Relaxed point defects in SrLiAs (Pnma)

Each is one defect in a periodic cell, named by the atoms that it adds and removes. Nearby atoms may have rearranged, and its site needn't be the most stable one. Unless it was free, the lattice is the bulk crystal's, which may come from another functional.

Li in place of one As atom (As15Li17Sr16, charge +4), relaxed in r2SCAN:
48
Lattice="-7.628 0 8.0891 -7.628 0 -8.0891 -7.628 -9.0261 0" pbc="T T T"
Li -14.309 -7.893 -7.678
Sr -11.45 -5.486 -6.52
Sr -7.855 -1.271 -5.726
As -13.205 -3.467 -4.808
Li -10.384 -3.388 -4.581
Li -12.745 -1.094 -3.454
As -9.893 -5.788 -3.412
Li -12.601 -5.454 -3.301
Li -4.954 -1.321 -3.295
As -9.826 -1.131 -3.278
Sr -15.295 -3.379 -2.386
Sr -7.658 -3.4 -2.395
Sr -15.423 -7.912 -2.198
Sr -19.137 -7.896 -1.615
Sr -11.447 -3.332 -1.641
Sr -11.39 -7.9 -1.381
As -13.626 -5.658 -0.797
As -5.997 -1.114 -0.801
As -6.005 -5.659 -0.721
As -13.635 -1.111 -0.717
Li -8.856 -5.658 -0.556
Li -16.53 -5.607 -0.592
Li -8.899 -1.184 -0.593
Li -6.454 -3.438 0.483
Li -14.078 -3.325 0.487
Li -14.185 -7.897 0.653
As -9.415 -3.437 0.71
As -17.036 -3.338 0.709
As -17.096 -7.903 0.789
As -9.3 -7.902 0.889
Sr -11.447 -1.286 1.57
Sr -11.581 -5.661 1.695
Sr -3.947 -1.117 1.692
Sr -15.3 -5.407 2.277
Sr -7.678 -1.37 2.278
Sr -7.859 -5.499 2.363
Li -16.195 -7.901 3.14
As -13.436 -7.9 3.25
As -13.203 -3.306 3.283
Li -10.239 -7.904 3.51
Li -10.388 -3.399 3.511
Li -18.393 -7.905 3.604
Li -12.743 -5.663 4.638
As -9.892 -0.993 4.675
As -9.82 -5.648 4.818
Sr -15.248 -7.9 5.791
Sr -11.447 -3.439 6.454
Li -8.858 -1.12 7.534

Li in place of one As atom (As15Li17Sr16, charge -2, atomic moments summing to 0.6 μB), relaxed in r2SCAN:
48
Lattice="-7.628 0 8.0891 -7.628 0 -8.0891 -7.628 -9.0261 0" pbc="T T T"
Li -14.129 -7.93 -7.653
Sr -11.51 -5.67 -6.422
Sr -7.717 -1.091 -5.702
As -13.14 -3.364 -4.853
Li -13.184 -7.888 -4.843
Li -10.286 -3.386 -4.607
Li -12.613 -1.123 -3.479
Li -12.583 -5.557 -3.408
Li -4.975 -1.199 -3.419
As -9.706 -5.614 -3.274
As -9.783 -1.134 -3.246
Sr -15.179 -3.451 -2.459
Sr -15.192 -7.886 -2.375
Sr -7.563 -3.347 -2.431
Sr -11.389 -7.889 -1.679
Sr -11.37 -3.35 -1.616
Sr -19.038 -7.901 -1.531
As -13.584 -1.167 -0.885
As -5.944 -5.613 -0.844
As -13.547 -5.607 -0.702
As -5.916 -1.152 -0.731
Li -16.428 -5.644 -0.559
Li -8.794 -5.643 -0.593
Li -8.779 -1.133 -0.561
Li -14.106 -3.354 0.548
Li -14.072 -7.886 0.586
Li -6.457 -3.405 0.559
As -9.385 -7.899 0.722
As -16.89 -7.897 0.784
As -16.974 -3.391 0.768
As -9.332 -3.381 0.768
Sr -11.476 -5.647 1.65
Sr -11.526 -1.098 1.643
Sr -3.863 -1.12 1.637
Sr -7.681 -5.681 2.383
Sr -15.29 -5.614 2.386
Sr -7.669 -1.157 2.389
As -13.147 -7.897 3.258
As -13.138 -3.398 3.262
Li -17.802 -7.902 3.488
Li -10.256 -7.901 3.529
Li -10.283 -3.385 3.473
Li -12.601 -5.648 4.616
As -9.79 -5.643 4.835
As -9.711 -1.152 4.807
Sr -15.206 -7.904 5.639
Sr -11.376 -3.415 6.465
Li -8.794 -1.148 7.473

Li in place of one As atom (As15Li17Sr16, charge -4), relaxed in r2SCAN:
48
Lattice="-7.628 0 8.0891 -7.628 0 -8.0891 -7.628 -9.0261 0" pbc="T T T"
Li -14.136 -7.909 -7.643
Sr -11.5 -5.682 -6.407
Sr -7.722 -1.065 -5.691
Li -13.164 -7.892 -4.819
As -13.12 -3.336 -4.84
Li -10.318 -3.383 -4.584
Li -12.606 -1.128 -3.474
Li -12.567 -5.518 -3.448
Li -5.016 -1.224 -3.422
As -9.688 -5.592 -3.265
As -9.816 -1.142 -3.224
Sr -15.148 -3.475 -2.484
Sr -7.555 -3.317 -2.461
Sr -15.2 -7.9 -2.418
Sr -11.448 -7.893 -1.755
Sr -11.364 -3.345 -1.561
Sr -19.048 -7.897 -1.488
As -5.94 -5.598 -0.863
As -13.59 -1.164 -0.861
As -13.55 -5.598 -0.697
As -5.913 -1.176 -0.707
Li -16.422 -5.657 -0.562
Li -8.796 -5.634 -0.613
Li -8.795 -1.123 -0.548
Li -14.089 -7.892 0.542
Li -6.467 -3.416 0.544
Li -14.109 -3.354 0.572
As -9.397 -7.898 0.656
As -16.849 -7.905 0.78
As -16.976 -3.394 0.777
As -9.314 -3.383 0.782
Sr -11.471 -5.656 1.637
Sr -3.864 -1.109 1.615
Sr -11.555 -1.072 1.703
Sr -7.664 -5.695 2.384
Sr -15.281 -5.632 2.39
Sr -7.636 -1.153 2.378
As -13.137 -3.441 3.25
As -13.132 -7.899 3.263
Li -17.793 -7.899 3.497
Li -10.253 -7.893 3.548
Li -10.265 -3.391 3.477
Li -12.606 -5.645 4.61
As -9.671 -1.173 4.799
As -9.819 -5.634 4.861
Sr -15.214 -7.921 5.64
Sr -11.366 -3.407 6.469
Li -8.827 -1.153 7.46

Li in place of one As atom (As15Li17Sr16, charge -1, atomic moments summing to 0.3 μB), relaxed in r2SCAN:
48
Lattice="-7.628 0 8.0891 -7.628 0 -8.0891 -7.628 -9.0261 0" pbc="T T T"
Li -14.16 -7.896 -7.622
Sr -11.488 -5.635 -6.444
Sr -7.718 -1.113 -5.688
Li -13.165 -7.901 -4.813
As -13.143 -3.361 -4.836
Li -10.288 -3.381 -4.611
Li -12.627 -1.12 -3.477
Li -12.582 -5.526 -3.42
Li -4.954 -1.235 -3.416
As -9.721 -5.624 -3.285
As -9.772 -1.139 -3.248
Sr -15.214 -7.901 -2.38
Sr -15.186 -3.415 -2.43
Sr -7.557 -3.365 -2.419
Sr -11.407 -7.898 -1.695
Sr -19.036 -7.896 -1.599
Sr -11.378 -3.352 -1.621
As -5.93 -5.629 -0.811
As -13.568 -1.14 -0.818
As -13.547 -5.613 -0.743
As -5.922 -1.156 -0.739
Li -16.414 -5.647 -0.563
Li -8.803 -5.64 -0.606
Li -8.779 -1.14 -0.564
Li -14.064 -7.887 0.57
Li -14.092 -3.365 0.559
Li -6.452 -3.397 0.568
As -9.366 -7.896 0.711
As -16.922 -7.899 0.765
As -16.968 -3.389 0.774
As -9.336 -3.386 0.772
Sr -11.502 -5.66 1.64
Sr -11.494 -1.134 1.637
Sr -3.873 -1.113 1.635
Sr -15.283 -5.628 2.392
Sr -7.717 -5.641 2.392
Sr -7.659 -1.136 2.384
As -13.144 -7.899 3.263
As -13.142 -3.408 3.264
Li -17.776 -7.911 3.46
Li -10.227 -7.904 3.501
Li -10.3 -3.395 3.486
Li -12.615 -5.645 4.614
As -9.78 -5.634 4.836
As -9.719 -1.152 4.808
Sr -15.202 -7.903 5.658
Sr -11.377 -3.414 6.471
Li -8.805 -1.143 7.482

Li in place of one As atom (As15Li17Sr16, charge -3, atomic moments summing to 0.2 μB), relaxed in r2SCAN:
48
Lattice="-7.628 0 8.0891 -7.628 0 -8.0891 -7.628 -9.0261 0" pbc="T T T"
Li -14.122 -7.897 -7.646
Sr -11.521 -5.684 -6.412
Sr -7.704 -1.085 -5.697
Li -13.183 -7.893 -4.828
As -13.128 -3.33 -4.835
Li -10.299 -3.382 -4.603
Li -12.605 -1.121 -3.477
Li -12.598 -5.521 -3.439
Li -5.011 -1.227 -3.419
As -9.699 -5.609 -3.277
As -9.799 -1.134 -3.235
Sr -15.163 -3.466 -2.467
Sr -7.555 -3.314 -2.465
Sr -15.165 -7.903 -2.405
Sr -11.418 -7.897 -1.725
Sr -11.364 -3.349 -1.601
Sr -19.04 -7.9 -1.502
As -5.945 -5.598 -0.866
As -13.582 -1.169 -0.867
As -13.543 -5.612 -0.698
As -5.914 -1.165 -0.703
Li -16.421 -5.66 -0.56
Li -8.792 -5.631 -0.601
Li -8.801 -1.128 -0.559
Li -6.466 -3.414 0.545
Li -14.08 -7.884 0.577
Li -14.107 -3.363 0.559
As -9.392 -7.894 0.692
As -16.872 -7.898 0.788
As -16.972 -3.391 0.772
As -9.331 -3.377 0.776
Sr -11.467 -5.656 1.644
Sr -3.858 -1.119 1.628
Sr -11.541 -1.076 1.685
Sr -7.685 -5.678 2.401
Sr -15.287 -5.617 2.387
Sr -7.65 -1.157 2.375
As -13.138 -3.438 3.237
As -13.142 -7.899 3.264
Li -17.781 -7.9 3.485
Li -10.268 -7.901 3.545
Li -10.28 -3.388 3.47
Li -12.606 -5.649 4.607
As -9.688 -1.164 4.804
As -9.804 -5.644 4.852
Sr -15.206 -7.914 5.647
Sr -11.368 -3.417 6.474
Li -8.811 -1.153 7.476

Sr in place of one As atom (As15Li16Sr17, charge +1, atomic moments summing to 0.6 μB), relaxed in r2SCAN:
48
Lattice="-7.628 0 8.0891 -7.628 0 -8.0891 -7.628 -9.0261 0" pbc="T T T"
Li -13.984 -7.911 -7.53
Sr -11.497 -5.335 -6.601
Sr -7.695 -1.102 -5.681
Sr -11.612 -7.898 -4.758
As -13.175 -3.367 -4.79
Li -10.298 -3.35 -4.596
Li -12.729 -1.092 -3.451
As -9.802 -5.725 -3.36
Li -12.843 -5.446 -3.295
Li -5.225 -1.315 -3.292
As -9.783 -1.127 -3.259
Sr -15.188 -7.9 -2.391
Sr -15.29 -3.352 -2.409
Sr -7.661 -3.434 -2.397
Sr -11.421 -3.403 -1.691
Sr -19.045 -7.899 -1.564
Sr -11.431 -7.9 -1.444
As -5.97 -5.625 -0.8
As -13.601 -1.154 -0.816
As -13.623 -5.612 -0.688
As -5.996 -1.164 -0.702
Li -16.467 -5.652 -0.611
Li -8.839 -1.136 -0.612
Li -8.836 -5.671 -0.523
Li -6.498 -3.441 0.505
Li -14.151 -3.329 0.489
Li -14.218 -7.887 0.643
As -9.364 -3.465 0.722
As -16.99 -3.307 0.713
As -17.071 -7.9 0.828
As -9.36 -7.899 0.829
Sr -11.516 -1.445 1.482
Sr -11.548 -5.672 1.722
Sr -3.927 -1.105 1.698
Sr -15.297 -5.446 2.301
Sr -7.667 -1.316 2.295
Sr -7.683 -5.667 2.402
Li -16.441 -7.895 3.314
As -13.416 -7.9 3.28
As -13.173 -3.404 3.323
Li -10.229 -7.907 3.533
Li -10.295 -3.422 3.489
Li -12.73 -5.69 4.65
As -9.801 -1.043 4.733
As -9.789 -5.656 4.826
Sr -15.209 -7.907 5.87
Sr -11.427 -3.375 6.393
Li -8.847 -1.117 7.549

Sr in place of one As atom (As15Li16Sr17, charge +3), loosely relaxed in r2SCAN:
48
Lattice="-7.628 0 8.0891 -7.628 0 -8.0891 -7.628 -9.0261 0" pbc="T T T"
Li -14.132 -7.911 -7.536
Sr -11.507 -5.291 -6.664
Sr -7.765 -1.15 -5.672
Sr -11.374 -7.906 -4.791
As -13.192 -3.426 -4.831
Li -10.323 -3.361 -4.603
Li -12.752 -1.104 -3.455
As -9.817 -5.735 -3.36
Li -12.824 -5.485 -3.314
Li -5.206 -1.278 -3.301
As -9.815 -1.126 -3.271
Sr -15.293 -7.895 -2.357
Sr -15.304 -3.358 -2.415
Sr -7.673 -3.42 -2.382
Sr -11.436 -3.416 -1.722
Sr -19.087 -7.901 -1.627
Sr -11.43 -7.893 -1.348
As -5.989 -5.648 -0.764
As -13.616 -1.132 -0.783
As -6.012 -1.131 -0.751
As -13.634 -5.627 -0.739
Li -16.489 -5.628 -0.619
Li -8.862 -1.143 -0.623
Li -8.843 -5.672 -0.543
Li -14.181 -3.319 0.446
Li -6.506 -3.439 0.488
Li -14.236 -7.886 0.639
As -9.379 -3.473 0.692
As -16.996 -3.299 0.693
As -17.11 -7.9 0.808
As -9.336 -7.901 0.853
Sr -11.513 -1.491 1.428
Sr -11.578 -5.674 1.73
Sr -3.939 -1.086 1.708
Sr -15.296 -5.396 2.293
Sr -7.683 -1.354 2.276
Sr -7.757 -5.623 2.389
Li -16.228 -7.894 3.248
As -13.452 -7.898 3.263
As -13.182 -3.34 3.325
Li -10.232 -7.9 3.511
Li -10.317 -3.41 3.491
Li -12.752 -5.68 4.657
As -9.812 -1.043 4.734
As -9.81 -5.649 4.816
Sr -15.229 -7.901 5.866
Sr -11.444 -3.355 6.363
Li -8.832 -1.113 7.552

Sr in place of one As atom (As15Li16Sr17, charge +5), loosely relaxed in r2SCAN:
48
Lattice="-7.628 0 8.0891 -7.628 0 -8.0891 -7.628 -9.0261 0" pbc="T T T"
Li -14.295 -7.886 -7.687
Sr -11.455 -5.263 -6.696
Sr -7.846 -1.27 -5.699
Sr -11.409 -7.894 -4.803
As -13.193 -3.47 -4.827
Li -10.362 -3.379 -4.58
As -9.878 -5.762 -3.385
Li -12.722 -1.089 -3.447
As -9.824 -1.132 -3.271
Li -12.676 -5.355 -3.233
Li -5.023 -1.42 -3.232
Sr -15.297 -3.358 -2.404
Sr -7.665 -3.417 -2.417
Sr -15.46 -7.906 -2.191
Sr -11.415 -3.355 -1.677
Sr -19.12 -7.898 -1.612
Sr -11.355 -7.897 -1.275
As -13.626 -5.668 -0.801
As -6.003 -5.652 -0.753
As -5.996 -1.095 -0.805
As -13.628 -1.111 -0.74
Li -16.485 -5.59 -0.611
Li -8.87 -1.194 -0.618
Li -8.798 -5.68 -0.545
Li -6.523 -3.431 0.443
Li -14.148 -3.328 0.457
Li -14.186 -7.895 0.653
As -9.357 -3.478 0.665
As -16.973 -3.295 0.68
As -17.15 -7.902 0.813
As -9.262 -7.9 0.92
Sr -11.45 -1.503 1.405
Sr -11.574 -5.671 1.709
Sr -3.934 -1.104 1.715
Sr -15.307 -5.419 2.281
Sr -7.683 -1.356 2.278
Sr -7.851 -5.496 2.387
Li -16.259 -7.905 3.204
As -13.445 -7.9 3.244
As -13.19 -3.303 3.263
Li -10.246 -7.899 3.53
Li -10.375 -3.406 3.519
Li -12.718 -5.66 4.648
As -9.884 -1.018 4.698
As -9.821 -5.64 4.83
Sr -15.238 -7.904 5.781
Sr -11.408 -3.407 6.424
Li -8.794 -1.1 7.558

Sr in place of one As atom (As15Li16Sr17, charge -1), relaxed in r2SCAN:
48
Lattice="-7.628 0 8.0891 -7.628 0 -8.0891 -7.628 -9.0261 0" pbc="T T T"
Li -13.978 -7.912 -7.599
Sr -11.523 -5.381 -6.54
Sr -7.68 -1.075 -5.702
Sr -11.722 -7.893 -4.798
As -13.176 -3.319 -4.778
Li -10.331 -3.329 -4.588
Li -12.699 -1.082 -3.467
As -9.812 -5.701 -3.38
Li -12.843 -5.399 -3.303
Li -5.286 -1.354 -3.304
As -9.792 -1.122 -3.255
Sr -15.172 -7.889 -2.405
Sr -15.287 -3.355 -2.435
Sr -7.679 -3.438 -2.443
Sr -11.427 -3.379 -1.657
Sr -11.451 -7.917 -1.563
Sr -19.061 -7.892 -1.488
As -13.614 -1.161 -0.855
As -5.987 -5.6 -0.844
As -13.634 -5.605 -0.675
As -5.997 -1.184 -0.714
Li -16.464 -5.65 -0.618
Li -8.857 -1.134 -0.623
Li -8.837 -5.665 -0.507
Li -6.51 -3.439 0.476
Li -14.156 -3.339 0.497
Li -14.192 -7.877 0.62
As -9.371 -3.447 0.736
As -16.996 -3.318 0.708
As -17.022 -7.894 0.817
As -9.388 -7.892 0.793
Sr -11.548 -1.375 1.557
Sr -3.928 -1.114 1.641
Sr -11.537 -5.673 1.684
Sr -15.317 -5.486 2.299
Sr -7.668 -1.279 2.289
Sr -7.635 -5.693 2.402
Li -16.648 -7.894 3.326
As -13.351 -7.899 3.264
As -13.187 -3.448 3.292
Li -10.28 -3.44 3.467
Li -10.321 -7.91 3.553
Li -12.712 -5.687 4.629
As -9.783 -1.049 4.714
As -9.806 -5.66 4.826
Sr -15.219 -7.909 5.809
Sr -11.43 -3.386 6.404
Li -8.859 -1.116 7.537

Sr in place of one As atom (As15Li16Sr17, charge -3), relaxed in r2SCAN:
48
Lattice="-7.628 0 8.0891 -7.628 0 -8.0891 -7.628 -9.0261 0" pbc="T T T"
Li -13.995 -7.909 -7.582
Sr -11.532 -5.363 -6.543
Sr -7.66 -1.036 -5.672
Sr -11.766 -7.876 -4.846
As -13.159 -3.313 -4.72
Li -10.335 -3.33 -4.551
As -9.792 -5.683 -3.361
Li -12.7 -1.078 -3.425
Li -12.76 -5.373 -3.292
Li -5.211 -1.39 -3.331
As -9.779 -1.13 -3.227
Sr -15.092 -7.89 -2.539
Sr -15.272 -3.369 -2.395
Sr -7.661 -3.411 -2.446
Sr -11.491 -7.93 -1.557
Sr -11.408 -3.367 -1.608
Sr -19.051 -7.882 -1.505
As -5.97 -5.595 -0.847
As -13.609 -1.161 -0.83
As -13.622 -5.624 -0.65
As -6.003 -1.175 -0.676
Li -16.478 -5.686 -0.623
Li -8.821 -1.088 -0.605
Li -8.853 -5.663 -0.538
Li -6.529 -3.446 0.49
Li -14.121 -3.348 0.55
Li -14.222 -7.918 0.564
As -9.381 -7.907 0.715
As -17.003 -3.311 0.728
As -9.351 -3.46 0.754
As -17.034 -7.893 0.853
Sr -11.525 -1.38 1.571
Sr -11.521 -5.708 1.707
Sr -3.927 -1.092 1.681
Sr -15.325 -5.524 2.307
Sr -7.653 -1.292 2.332
Sr -7.626 -5.717 2.403
As -13.334 -7.907 3.302
As -13.174 -3.479 3.273
Li -16.692 -7.916 3.374
Li -10.251 -3.444 3.487
Li -10.149 -7.896 3.561
Li -12.709 -5.7 4.639
As -9.783 -1.071 4.711
As -9.791 -5.639 4.868
Sr -15.234 -7.909 5.841
Sr -11.428 -3.385 6.433
Li -8.875 -1.102 7.554

Sr in place of one As atom (As15Li16Sr17, charge +2, atomic moments summing to 0.3 μB), relaxed in r2SCAN:
48
Lattice="-7.628 0 8.0891 -7.628 0 -8.0891 -7.628 -9.0261 0" pbc="T T T"
Li -14.006 -7.943 -7.56
Sr -11.49 -5.316 -6.644
Sr -7.726 -1.133 -5.684
Sr -11.531 -7.912 -4.763
As -13.183 -3.414 -4.812
Li -10.305 -3.363 -4.597
As -9.809 -5.731 -3.361
Li -12.739 -1.099 -3.444
Li -12.832 -5.481 -3.255
Li -5.229 -1.295 -3.279
As -9.792 -1.127 -3.264
Sr -15.293 -3.364 -2.412
Sr -7.666 -3.428 -2.384
Sr -15.233 -7.884 -2.34
Sr -11.419 -3.409 -1.698
Sr -19.054 -7.903 -1.589
Sr -11.426 -7.881 -1.388
As -5.977 -5.632 -0.791
As -13.611 -1.161 -0.835
As -13.625 -5.608 -0.677
As -5.996 -1.14 -0.715
Li -16.476 -5.631 -0.601
Li -8.83 -1.142 -0.611
Li -8.824 -5.673 -0.517
Li -6.503 -3.439 0.511
Li -14.161 -3.321 0.468
Li -14.217 -7.886 0.662
As -9.358 -3.47 0.717
As -16.991 -3.305 0.71
As -17.077 -7.902 0.825
As -9.335 -7.903 0.85
Sr -11.513 -1.464 1.421
Sr -11.544 -5.661 1.734
Sr -3.922 -1.105 1.713
Sr -15.29 -5.422 2.301
Sr -7.681 -1.332 2.3
Sr -7.693 -5.67 2.402
Li -16.358 -7.885 3.294
As -13.426 -7.902 3.279
As -13.173 -3.359 3.328
Li -10.221 -7.907 3.529
Li -10.3 -3.406 3.49
Li -12.727 -5.687 4.66
As -9.816 -1.039 4.743
As -9.791 -5.653 4.82
Sr -15.221 -7.9 5.869
Sr -11.428 -3.361 6.385
Li -8.84 -1.12 7.541

Sr in place of one As atom (As15Li16Sr17, charge +4, atomic moments summing to 0.2 μB), relaxed in r2SCAN:
48
Lattice="-7.628 0 8.0891 -7.628 0 -8.0891 -7.628 -9.0261 0" pbc="T T T"
Li -14.239 -7.897 -7.617
Sr -11.475 -5.261 -6.689
Sr -7.796 -1.207 -5.684
Sr -11.388 -7.9 -4.792
As -13.194 -3.448 -4.826
Li -10.349 -3.367 -4.588
Li -12.738 -1.099 -3.451
As -9.857 -5.745 -3.376
Li -12.743 -5.41 -3.265
Li -5.102 -1.356 -3.258
As -9.82 -1.126 -3.272
Sr -15.304 -3.355 -2.406
Sr -7.673 -3.419 -2.398
Sr -15.356 -7.901 -2.292
Sr -11.424 -3.383 -1.688
Sr -19.106 -7.899 -1.623
Sr -11.395 -7.893 -1.327
As -5.999 -5.654 -0.755
As -13.633 -5.647 -0.767
As -13.626 -1.117 -0.757
As -6.005 -1.117 -0.776
Li -16.486 -5.612 -0.617
Li -8.862 -1.166 -0.622
Li -8.817 -5.679 -0.541
Li -6.515 -3.435 0.466
Li -14.16 -3.325 0.452
Li -14.21 -7.892 0.643
As -9.36 -3.478 0.679
As -16.981 -3.293 0.691
As -17.137 -7.904 0.812
As -9.304 -7.901 0.884
Sr -11.476 -1.516 1.405
Sr -11.575 -5.663 1.718
Sr -3.938 -1.102 1.713
Sr -15.3 -5.406 2.286
Sr -7.68 -1.358 2.278
Sr -7.804 -5.561 2.389
Li -16.243 -7.898 3.219
As -13.45 -7.9 3.25
As -13.187 -3.324 3.299
Li -10.228 -7.899 3.516
Li -10.356 -3.41 3.514
Li -12.735 -5.671 4.651
As -9.858 -1.031 4.713
As -9.815 -5.647 4.824
Sr -15.235 -7.902 5.82
Sr -11.425 -3.385 6.405
Li -8.815 -1.105 7.556

Sr in place of one As atom (As15Li16Sr17, charge -2, atomic moments summing to 0.3 μB), loosely relaxed in r2SCAN:
48
Lattice="-7.628 0 8.0891 -7.628 0 -8.0891 -7.628 -9.0261 0" pbc="T T T"
Li -13.969 -7.91 -7.598
Sr -11.524 -5.372 -6.549
Sr -7.665 -1.022 -5.688
Sr -11.842 -7.881 -4.812
As -13.17 -3.307 -4.749
Li -10.325 -3.334 -4.568
As -9.805 -5.694 -3.368
Li -12.697 -1.074 -3.441
Li -12.771 -5.396 -3.307
Li -5.208 -1.37 -3.308
As -9.791 -1.143 -3.222
Sr -15.09 -7.9 -2.484
Sr -7.665 -3.422 -2.452
Sr -15.278 -3.362 -2.403
Sr -11.414 -3.369 -1.634
Sr -19.036 -7.898 -1.48
Sr -11.452 -7.926 -1.542
As -5.989 -5.6 -0.847
As -13.6 -1.167 -0.843
As -13.618 -5.597 -0.663
As -5.986 -1.199 -0.694
Li -16.45 -5.686 -0.621
Li -8.818 -1.108 -0.612
Li -8.848 -5.655 -0.514
Li -6.541 -3.454 0.492
Li -14.134 -3.335 0.543
Li -14.217 -7.895 0.583
As -9.386 -7.893 0.744
As -16.991 -3.314 0.719
As -17.009 -7.9 0.844
As -9.364 -3.45 0.751
Sr -11.526 -1.363 1.567
Sr -11.521 -5.695 1.705
Sr -3.913 -1.101 1.68
Sr -15.324 -5.505 2.31
Sr -7.663 -1.283 2.321
Sr -7.632 -5.734 2.427
As -13.348 -7.902 3.28
As -13.169 -3.467 3.299
Li -16.722 -7.904 3.358
Li -10.273 -3.447 3.487
Li -10.112 -7.905 3.567
Li -12.701 -5.702 4.645
As -9.777 -1.064 4.723
As -9.804 -5.641 4.872
Sr -15.227 -7.908 5.827
Sr -11.425 -3.4 6.431
Li -8.868 -1.112 7.548

One As vacancy (As31Li32Sr32, charge +3), relaxed in r2SCAN:
95
Lattice="7.628 -9.0261 8.0891 -7.628 -9.0261 8.0891 7.628 -9.0261 -8.0891" pbc="T T T"
Sr 7.468 -10.308 -5.758
As 9.733 -12.362 -4.834
Li 4.952 -12.427 -4.6
Li 5.023 -7.891 -4.607
As 5.529 -10.144 -3.29
Sr 7.673 -12.411 -2.403
Sr 3.857 -12.405 -1.677
Sr 3.818 -7.892 -1.675
As 9.318 -14.672 -0.751
As 1.684 -10.153 -0.787
As 1.684 -5.63 -0.787
As 1.675 -14.678 -0.712
Li 6.462 -14.67 -0.585
Li 6.42 -10.202 -0.562
Li 0.915 -16.917 0.286
Li 1.178 -12.37 0.545
Li 8.799 -12.39 0.544
Li 1.176 -3.413 0.544
Li 8.801 -16.918 0.583
Li 1.167 -7.891 0.58
As 5.932 -7.891 0.721
As 5.856 -16.917 0.822
As 13.608 -16.917 0.847
As 5.929 -12.391 0.753
Sr 3.853 -19.309 1.596
Sr 3.852 -14.526 1.597
Sr 3.749 -10.134 1.621
Sr 3.749 -5.649 1.621
Sr 11.361 -19.166 1.689
Sr 11.362 -14.669 1.689
Sr -0.158 -14.501 2.331
Sr 7.599 -19.212 2.378
Sr 7.599 -14.623 2.378
Sr 7.563 -10.151 2.388
Sr -0.07 -10.133 2.415
Sr -0.069 -5.65 2.415
As 9.728 -21.449 3.28
As 9.714 -16.919 3.283
As 2.103 -12.453 3.255
As 9.729 -12.388 3.281
As 2.118 -7.892 3.273
Li 5.363 -16.917 3.422
Li 4.967 -21.469 3.507
Li -2.677 -12.381 3.489
Li 4.971 -12.365 3.504
Li -2.66 -7.892 3.502
Li 4.934 -7.891 3.482
Li 10.24 -19.177 4.618
Li 10.24 -14.66 4.617
Li 2.641 -10.146 4.617
Li 2.643 -5.641 4.618
Li 2.757 -19.441 4.792
As 5.418 -19.137 4.757
As -2.099 -14.663 4.799
As 5.417 -14.695 4.757
Li 2.756 -14.397 4.792
As -2.123 -10.142 4.825
As 5.51 -10.142 4.821
As -2.123 -5.641 4.825
Sr 7.669 -21.43 5.69
Sr 7.706 -16.917 5.721
Sr 0.045 -12.398 5.685
Sr 7.671 -12.405 5.689
Sr 0.052 -7.892 5.68
Sr -0.106 -16.917 5.903
Sr -3.772 -12.406 6.412
Sr 3.894 -21.524 6.522
Sr 3.936 -16.918 6.539
Sr 3.895 -12.312 6.52
Sr -3.778 -7.892 6.479
Sr 3.871 -7.892 6.475
As 1.724 -19.152 7.254
As 1.724 -14.684 7.25
As 1.691 -10.138 7.338
As -5.953 -10.13 7.378
Li 6.465 -23.711 7.488
Li 6.471 -19.168 7.546
Li 6.472 -14.667 7.546
Li -1.207 -14.607 7.528
Li -1.165 -10.139 7.504
Li 6.466 -10.124 7.488
Li 1.174 -12.42 8.632
Li 1.227 -16.915 8.691
As -1.699 -12.417 8.84
As 5.914 -21.413 8.858
As 5.948 -16.918 8.877
As 5.914 -12.421 8.858
Sr 3.76 -19.17 9.745
Sr 3.763 -14.665 9.746
Sr -0.069 -14.657 10.477
As 2.108 -16.917 11.331
Li 2.657 -19.155 12.69
Li 2.656 -14.681 12.691
As -2.118 -14.666 12.911
Sr 0.033 -16.918 13.647
